Relaxed structures from a DFT study of CoAl (Pm-3m); in tension along [111]

They can include metastable forms, forms that only their symmetry keeps from distorting, and reference structures, such as a clean host or a free molecule. Many lattices were held, and may come from another functional.

The crystal (CoAl), relaxed in r2SCAN with its tensile strain held at 1% and its other strains free:
{"group": "R-3m", "cell": {"a": 3.981, "c": 4.933}, "sites": [["Al", "3b", 0, 0, 0.5], ["Co", "3a", 0, 0, 0]]}

The crystal (CoAl), relaxed in r2SCAN with its tensile strain held at 2.5% and its other strains free:
{"group": "R-3m", "cell": {"a": 3.97, "c": 5.006}, "sites": [["Al", "3b", 0, 0, 0.5], ["Co", "3a", 0, 0, 0]]}

The crystal (CoAl), relaxed in r2SCAN with its tensile strain held at 5% and its other strains free:
{"group": "R-3m", "cell": {"a": 3.953, "c": 5.128}, "sites": [["Al", "3b", 0, 0, 0.5], ["Co", "3a", 0, 0, 0]]}

The crystal (CoAl), relaxed in r2SCAN with its tensile strain held at 7.5% and its other strains free:
{"group": "R-3m", "cell": {"a": 3.936, "c": 5.25}, "sites": [["Al", "3b", 0, 0, 0.5], ["Co", "3a", 0, 0, 0]]}

The crystal (CoAl), relaxed in r2SCAN with its tensile strain held at 10% and its other strains free:
{"group": "R-3m", "cell": {"a": 3.918, "c": 5.372}, "sites": [["Al", "3b", 0, 0, 0.5], ["Co", "3a", 0, 0, 0]]}

The crystal (CoAl), relaxed in r2SCAN with its tensile strain held at 12.5% and its other strains free:
{"group": "R-3m", "cell": {"a": 3.9, "c": 5.494}, "sites": [["Al", "3b", 0, 0, 0.5], ["Co", "3a", 0, 0, 0]]}

The crystal (CoAl), relaxed in r2SCAN with its tensile strain held at 15% and its other strains free:
{"group": "R-3m", "cell": {"a": 3.882, "c": 5.617}, "sites": [["Al", "3b", 0, 0, 0.5], ["Co", "3a", 0, 0, 0]]}

The crystal (CoAl), relaxed in r2SCAN with its tensile strain held at 17.5% and its other strains free:
{"group": "R-3m", "cell": {"a": 3.865, "c": 5.739}, "sites": [["Al", "3b", 0, 0, 0.5], ["Co", "3a", 0, 0, 0]]}

The crystal (CoAl), relaxed in r2SCAN with its tensile strain held at 20% and its other strains free:
{"group": "R-3m", "cell": {"a": 3.848, "c": 5.861}, "sites": [["Al", "3b", 0, 0, 0.5], ["Co", "3a", 0, 0, 0]]}

The crystal (CoAl), relaxed in r2SCAN with its tensile strain held at 22.5% and its other strains free:
{"group": "R-3m", "cell": {"a": 3.83, "c": 5.983}, "sites": [["Al", "3b", 0, 0, 0.5], ["Co", "3a", 0, 0, 0]]}

The crystal (CoAl), relaxed in r2SCAN with its tensile strain held at 27.5% and its other strains free:
{"group": "R-3m", "cell": {"a": 3.795, "c": 6.227}, "sites": [["Al", "3b", 0, 0, 0.5], ["Co", "3a", 0, 0, 0]]}

The crystal (CoAl), relaxed in r2SCAN with its tensile strain held at 30% and its other strains free:
{"group": "R-3m", "cell": {"a": 3.777, "c": 6.349}, "sites": [["Al", "3b", 0, 0, 0.5], ["Co", "3a", 0, 0, 0]]}

The crystal (CoAl), relaxed in r2SCAN with its tensile strain held at 32.5% and its other strains free:
{"group": "R-3m", "cell": {"a": 3.759, "c": 6.471}, "sites": [["Al", "3b", 0, 0, 0.5], ["Co", "3a", 0, 0, 0]]}

The crystal (CoAl), relaxed in r2SCAN with its tensile strain held at 25% and its other strains free:
{"group": "R-3m", "cell": {"a": 3.812, "c": 6.105}, "sites": [["Al", "3b", 0, 0, 0.5], ["Co", "3a", 0, 0, 0]]}

The crystal (CoAl), relaxed in PBEsol with its tensile strain held at 1% and its other strains free:
{"group": "R-3m", "cell": {"a": 3.986, "c": 4.94}, "sites": [["Al", "3b", 0, 0, 0.5], ["Co", "3a", 0, 0, 0]]}

The crystal (CoAl), relaxed in PBEsol with its tensile strain held at 2.5% and its other strains free:
{"group": "R-3m", "cell": {"a": 3.975, "c": 5.014}, "sites": [["Al", "3b", 0, 0, 0.5], ["Co", "3a", 0, 0, 0]]}

The crystal (CoAl), relaxed in PBEsol with its tensile strain held at 5% and its other strains free:
{"group": "R-3m", "cell": {"a": 3.956, "c": 5.136}, "sites": [["Al", "3b", 0, 0, 0.5], ["Co", "3a", 0, 0, 0]]}

The crystal (CoAl), relaxed in PBEsol with its tensile strain held at 7.5% and its other strains free:
{"group": "R-3m", "cell": {"a": 3.938, "c": 5.258}, "sites": [["Al", "3b", 0, 0, 0.5], ["Co", "3a", 0, 0, 0]]}

The crystal (CoAl), relaxed in PBEsol with its tensile strain held at 10% and its other strains free:
{"group": "R-3m", "cell": {"a": 3.919, "c": 5.381}, "sites": [["Al", "3b", 0, 0, 0.5], ["Co", "3a", 0, 0, 0]]}

The crystal (CoAl), relaxed in PBEsol with its tensile strain held at 12.5% and its other strains free:
{"group": "R-3m", "cell": {"a": 3.9, "c": 5.503}, "sites": [["Al", "3b", 0, 0, 0.5], ["Co", "3a", 0, 0, 0]]}

The crystal (CoAl), relaxed in PBEsol with its tensile strain held at 15% and its other strains free:
{"group": "R-3m", "cell": {"a": 3.882, "c": 5.625}, "sites": [["Al", "3b", 0, 0, 0.5], ["Co", "3a", 0, 0, 0]]}

The crystal (CoAl), relaxed in PBEsol with its tensile strain held at 17.5% and its other strains free:
{"group": "R-3m", "cell": {"a": 3.862, "c": 5.747}, "sites": [["Al", "3b", 0, 0, 0.5], ["Co", "3a", 0, 0, 0]]}

The crystal (CoAl), relaxed in PBEsol with its tensile strain held at 20% and its other strains free:
{"group": "R-3m", "cell": {"a": 3.843, "c": 5.87}, "sites": [["Al", "3b", 0, 0, 0.5], ["Co", "3a", 0, 0, 0]]}

The crystal (CoAl), relaxed in PBEsol with its tensile strain held at 22.5% and its other strains free:
{"group": "R-3m", "cell": {"a": 3.825, "c": 5.992}, "sites": [["Al", "3b", 0, 0, 0.5], ["Co", "3a", 0, 0, 0]]}

The crystal (CoAl), relaxed in PBEsol with its tensile strain held at 27.5% and its other strains free:
{"group": "R-3m", "cell": {"a": 3.789, "c": 6.237}, "sites": [["Al", "3b", 0, 0, 0.5], ["Co", "3a", 0, 0, 0]]}

The crystal (CoAl), relaxed in PBEsol with its tensile strain held at 30% and its other strains free:
{"group": "R-3m", "cell": {"a": 3.77, "c": 6.359}, "sites": [["Al", "3b", 0, 0, 0.5], ["Co", "3a", 0, 0, 0]]}

The crystal (CoAl), relaxed in PBEsol with its tensile strain held at 32.5% and its other strains free:
{"group": "R-3m", "cell": {"a": 3.751, "c": 6.481}, "sites": [["Al", "3b", 0, 0, 0.5], ["Co", "3a", 0, 0, 0]]}

The crystal (CoAl), relaxed in PBEsol with its tensile strain held at 25% and its other strains free:
{"group": "R-3m", "cell": {"a": 3.808, "c": 6.114}, "sites": [["Al", "3b", 0, 0, 0.5], ["Co", "3a", 0, 0, 0]]}

The crystal (CoAl), relaxed in RPBE with its tensile strain held at 1% and its other strains free:
{"group": "R-3m", "cell": {"a": 4.056, "c": 5.026}, "sites": [["Al", "3b", 0, 0, 0.5], ["Co", "3a", 0, 0, 0]]}

The crystal (CoAl), relaxed in RPBE with its tensile strain held at 2.5% and its other strains free:
{"group": "R-3m", "cell": {"a": 4.044, "c": 5.101}, "sites": [["Al", "3b", 0, 0, 0.5], ["Co", "3a", 0, 0, 0]]}

The crystal (CoAl), relaxed in RPBE with its tensile strain held at 5% and its other strains free:
{"group": "R-3m", "cell": {"a": 4.026, "c": 5.225}, "sites": [["Al", "3b", 0, 0, 0.5], ["Co", "3a", 0, 0, 0]]}

The crystal (CoAl), relaxed in RPBE with its tensile strain held at 7.5% and its other strains free:
{"group": "R-3m", "cell": {"a": 4.007, "c": 5.35}, "sites": [["Al", "3b", 0, 0, 0.5], ["Co", "3a", 0, 0, 0]]}

The crystal (CoAl), relaxed in RPBE with its tensile strain held at 10% and its other strains free:
{"group": "R-3m", "cell": {"a": 3.989, "c": 5.474}, "sites": [["Al", "3b", 0, 0, 0.5], ["Co", "3a", 0, 0, 0]]}

The crystal (CoAl), relaxed in RPBE with its tensile strain held at 12.5% and its other strains free:
{"group": "R-3m", "cell": {"a": 3.97, "c": 5.598}, "sites": [["Al", "3b", 0, 0, 0.5], ["Co", "3a", 0, 0, 0]]}

The crystal (CoAl), relaxed in RPBE with its tensile strain held at 15% and its other strains free:
{"group": "R-3m", "cell": {"a": 3.952, "c": 5.723}, "sites": [["Al", "3b", 0, 0, 0.5], ["Co", "3a", 0, 0, 0]]}

The crystal (CoAl), relaxed in RPBE with its tensile strain held at 17.5% and its other strains free:
{"group": "R-3m", "cell": {"a": 3.932, "c": 5.847}, "sites": [["Al", "3b", 0, 0, 0.5], ["Co", "3a", 0, 0, 0]]}

The crystal (CoAl), relaxed in RPBE with its tensile strain held at 20% and its other strains free:
{"group": "R-3m", "cell": {"a": 3.914, "c": 5.972}, "sites": [["Al", "3b", 0, 0, 0.5], ["Co", "3a", 0, 0, 0]]}

The crystal (CoAl), relaxed in RPBE with its tensile strain held at 22.5% and its other strains free:
{"group": "R-3m", "cell": {"a": 3.896, "c": 6.096}, "sites": [["Al", "3b", 0, 0, 0.5], ["Co", "3a", 0, 0, 0]]}

The crystal (CoAl), relaxed in RPBE with its tensile strain held at 27.5% and its other strains free:
{"group": "R-3m", "cell": {"a": 3.861, "c": 6.345}, "sites": [["Al", "3b", 0, 0, 0.5], ["Co", "3a", 0, 0, 0]]}

The crystal (CoAl), relaxed in RPBE with its tensile strain held at 30% and its other strains free:
{"group": "R-3m", "cell": {"a": 3.842, "c": 6.469}, "sites": [["Al", "3b", 0, 0, 0.5], ["Co", "3a", 0, 0, 0]]}

The crystal (CoAl), relaxed in RPBE with its tensile strain held at 32.5% and its other strains free:
{"group": "R-3m", "cell": {"a": 3.823, "c": 6.594}, "sites": [["Al", "3b", 0, 0, 0.5], ["Co", "3a", 0, 0, 0]]}

The crystal (CoAl), relaxed in RPBE with its tensile strain held at 25% and its other strains free:
{"group": "R-3m", "cell": {"a": 3.879, "c": 6.221}, "sites": [["Al", "3b", 0, 0, 0.5], ["Co", "3a", 0, 0, 0]]}
